Relaxed surfaces of CsCdBr3 (Pm-3m)

Miller indices refer to the conventional cell with roughly a = 5.4 Å. A slab's termination, or an adsorbate's site, needn't be the most stable one. Unless it was free, the lattice is the bulk crystal's, which may come from another functional.

A (210) slab (36 Br, 12 Cd and 12 Cs atoms), relaxed in r2SCAN+rVV10 with the first 24 atoms held:
60
Lattice="10.9879 0 0 0 12.2849 0 0 0 31.1219" pbc="T T F"
Cs 2.747 1.228 13.104
Cs 8.241 1.228 13.104
Br 0 7.371 13.104
Br 5.494 7.371 13.104
Cd 0 4.914 14.332
Br 2.747 4.914 14.332
Cd 5.494 4.914 14.332
Br 8.241 4.914 14.332
Br 0 11.056 14.332
Br 5.494 11.056 14.332
Br 0 2.457 15.561
Br 5.494 2.457 15.561
Cs 2.747 8.599 15.561
Cs 8.241 8.599 15.561
Cd 0 0 16.789
Br 2.747 0 16.789
Cd 5.494 0 16.789
Br 8.241 0 16.789
Br 0 6.142 16.789
Br 5.494 6.142 16.789
Cs 2.747 3.685 18.018
Cs 8.241 3.685 18.018
Br 0 9.828 18.018
Br 5.494 9.828 18.018
Br 0.153 4.84 8.179
Cs 2.861 11.031 8.534
Br 3.212 2.508 8.612
Br 7.909 3.001 8.711
Cd 10.651 2.709 9.397
Br 5.342 8.493 9.443
Br 0.163 8.723 9.408
Cd 5.564 2.379 9.558
Br 10.914 0.262 10.095
Cs 8.369 6.407 10.593
Br 5.558 0.02 10.73
Cs 2.63 6.225 10.71
Br 5.468 3.885 11.764
Cd 5.532 9.737 11.765
Cd 10.98 9.813 11.776
Br 0.008 3.607 11.938
Br 8.285 9.943 11.982
Br 2.722 10.015 12
Br 8.216 7.184 19.122
Br 2.791 7.256 19.14
Br 5.502 1.307 19.184
Cd 5.486 7.386 19.346
Br 10.962 1.029 19.357
Cd 0.038 7.461 19.357
Br 0.064 4.894 20.392
Cs 8.124 10.973 20.412
Cs 2.875 10.792 20.529
Br 5.42 4.652 21.027
Cd 0.07 2.535 21.564
Cd 5.157 2.205 21.725
Br 5.657 8.476 21.714
Br 10.836 8.706 21.679
Br 2.415 1.913 22.411
Br 8.706 2.406 22.509
Cs 8.355 6.168 22.588
Br 5.647 0.074 22.943

A (210) slab (18 Br, 6 Cd and 6 Cs atoms), relaxed in r2SCAN+rVV10 with the first 10 atoms held:
30
Lattice="5.494 0 0 0 12.2849 0 0 0 29.8934" pbc="T T F"
Cd 0 2.457 13.104
Br 2.747 2.457 13.104
Br 0 8.599 13.104
Br 0 0 14.332
Cs 2.747 6.142 14.332
Br 0 3.685 15.561
Cd 0 9.828 15.561
Br 2.747 9.828 15.561
Cs 2.747 1.228 16.789
Br 0 7.371 16.789
Br 2.747 0.285 8.028
Br 0 5.797 8.289
Cd 0 12.028 8.573
Br 0 9.526 8.79
Cs 2.747 3.936 9.604
Br 0 1.472 10.492
Cd 0 7.236 10.458
Br 2.747 7.467 10.832
Cs 2.747 10.957 11.96
Br 0 4.937 12.066
Br 2.747 4.841 17.894
Br 0 11.151 17.921
Cd 0 4.934 18.076
Cs 2.747 8.675 19.308
Br 0 2.367 19.415
Br 0 6.072 20.491
Cd 0 12.092 20.45
Br 2.747 0.269 20.791
Cs 2.747 3.841 21.287
Br 0 9.855 21.673

A (100) slab (18 Br, 6 Cd and 6 Cs atoms), relaxed in r2SCAN+rVV10 with the first 10 atoms held:
30
Lattice="7.7697 0 0 0 7.7697 0 0 0 30.1149" pbc="T T F"
Cd 0 0 13.684
Br 1.942 1.942 13.684
Br 5.827 1.942 13.684
Cd 3.885 3.885 13.684
Br 1.942 5.827 13.684
Br 5.827 5.827 13.684
Br 0 0 16.431
Cs 3.885 0 16.431
Cs 0 3.885 16.431
Br 3.885 3.885 16.431
Br 6.624 2.192 7.751
Br 5.031 6.077 7.751
Br 2.536 1.859 8
Br 1.349 5.744 8
Cd 4.339 3.597 8.235
Cd 7.315 7.482 8.235
Br 7.625 0.068 10.934
Cs 0.162 3.849 10.921
Br 4.029 3.953 10.934
Cs 3.723 7.734 10.921
Br 1.942 1.944 19.084
Br 5.827 1.944 19.083
Br 1.943 5.829 19.084
Br 5.827 5.829 19.083
Cd 0 0.001 19.257
Cd 3.885 3.886 19.257
Cs 3.885 0.001 21.531
Cs -0.001 3.886 21.531
Br -0.001 0.001 21.954
Br 3.885 3.886 21.954

A (211) slab (18 Br, 6 Cd and 6 Cs atoms), relaxed in r2SCAN+rVV10 with the first 12 atoms held:
30
Lattice="7.7697 0 0 0 9.5158 0 0 0 29.8374" pbc="T T F"
Br 1.942 1.586 12.676
Br 5.827 1.586 12.676
Cd 3.885 0 13.797
Br 0 4.758 13.797
Cs 3.885 4.758 13.797
Br 1.942 7.93 14.919
Br 5.827 7.93 14.919
Cs 0 1.586 16.04
Br 3.885 1.586 16.04
Cd 0 6.344 16.04
Br 1.942 4.758 17.162
Br 5.827 4.758 17.162
Br 3.779 7.831 7.503
Br 7.769 1.375 9.352
Cs 3.891 1.523 9.423
Cd 3.894 6.286 9.443
Br 5.925 4.81 10.194
Br 1.963 4.753 10.342
Cd 7.763 3.041 11.377
Br 3.911 7.972 11.554
Cs 0.02 7.932 11.659
Cs 3.905 7.928 18.178
Br 0.026 7.888 18.283
Cd 3.878 3.303 18.46
Br 5.848 1.591 19.496
Br 2.04 1.534 19.643
Cd 0.01 0.058 20.394
Cs 0.006 4.821 20.415
Br 3.884 4.969 20.486
Br 7.664 8.029 22.334

A (310) slab (36 Br, 12 Cd and 12 Cs atoms), relaxed in r2SCAN+rVV10 with the first 24 atoms held:
60
Lattice="10.9879 0 0 0 17.3735 0 0 0 26.8041" pbc="T T F"
Br 0 4.343 11.665
Br 5.494 4.343 11.665
Br 0 13.03 11.665
Br 5.494 13.03 11.665
Cd 0 1.737 12.533
Br 2.747 1.737 12.533
Cd 5.494 1.737 12.533
Br 8.241 1.737 12.533
Cs 2.747 10.424 12.533
Cs 8.241 10.424 12.533
Br 0 7.818 13.402
Br 5.494 7.818 13.402
Br 0 16.505 13.402
Br 5.494 16.505 13.402
Cs 2.747 5.212 14.271
Cs 8.241 5.212 14.271
Cd 0 13.899 14.271
Br 2.747 13.899 14.271
Cd 5.494 13.899 14.271
Br 8.241 13.899 14.271
Br 0 2.606 15.139
Br 5.494 2.606 15.139
Br 0 11.293 15.139
Br 5.494 11.293 15.139
Br 0 5.581 7.952
Br 0 14.321 7.998
Br 3.068 12.23 8.846
Br 7.92 12.23 8.846
Br 5.494 8.904 9.143
Cd 0 12.078 9.1
Cs 2.62 3.383 9.348
Cs 8.368 3.383 9.348
Cd 5.494 11.551 9.371
Br 0 9.613 9.847
Br 0 0.86 9.946
Br 5.494 0.905 9.937
Cd 0 6.784 10.234
Br 2.694 6.859 10.805
Br 8.294 6.859 10.805
Cs 2.643 15.639 10.809
Cs 8.345 15.639 10.809
Cd 5.494 6.993 10.965
Cd 0 8.643 15.839
Br 2.8 8.777 15.999
Br 8.188 8.777 15.999
Cs 2.851 17.371 15.995
Cs 8.137 17.371 15.995
Cd 5.494 8.852 16.57
Br 0 14.731 16.867
Br 5.494 14.777 16.858
Br 5.494 6.023 16.957
Cd 0 4.085 17.433
Cs 2.874 12.253 17.456
Cs 8.114 12.253 17.456
Cd 5.494 3.558 17.704
Br 0 6.732 17.661
Br 2.426 3.406 17.958
Br 8.562 3.406 17.958
Br 5.494 1.315 18.806
Br 5.494 10.055 18.852

A (110) slab (12 Br, 4 Cd and 4 Cs atoms), relaxed in r2SCAN+rVV10 with the first 8 atoms held:
20
Lattice="5.494 0 0 0 7.7697 0 0 0 31.9193" pbc="T T F"
Cd 0 0 14.017
Br 2.747 0 14.017
Cs 2.747 3.885 14.017
Br 0 1.942 15.96
Br 0 5.827 15.96
Cs 2.747 0 17.902
Cd 0 3.885 17.902
Br 2.747 3.885 17.902
Br 0 5.728 8.345
Br 2.747 3.453 10.097
Cd 0 3.932 10.169
Cs 2.747 7.366 10.19
Br 0 1.7 11.808
Br 0 5.641 12.293
Br 0 1.757 19.627
Br 0 5.584 20.111
Cs 2.747 3.481 21.729
Cd 0 0.047 21.751
Br 2.747 7.338 21.823
Br 0 1.843 23.574
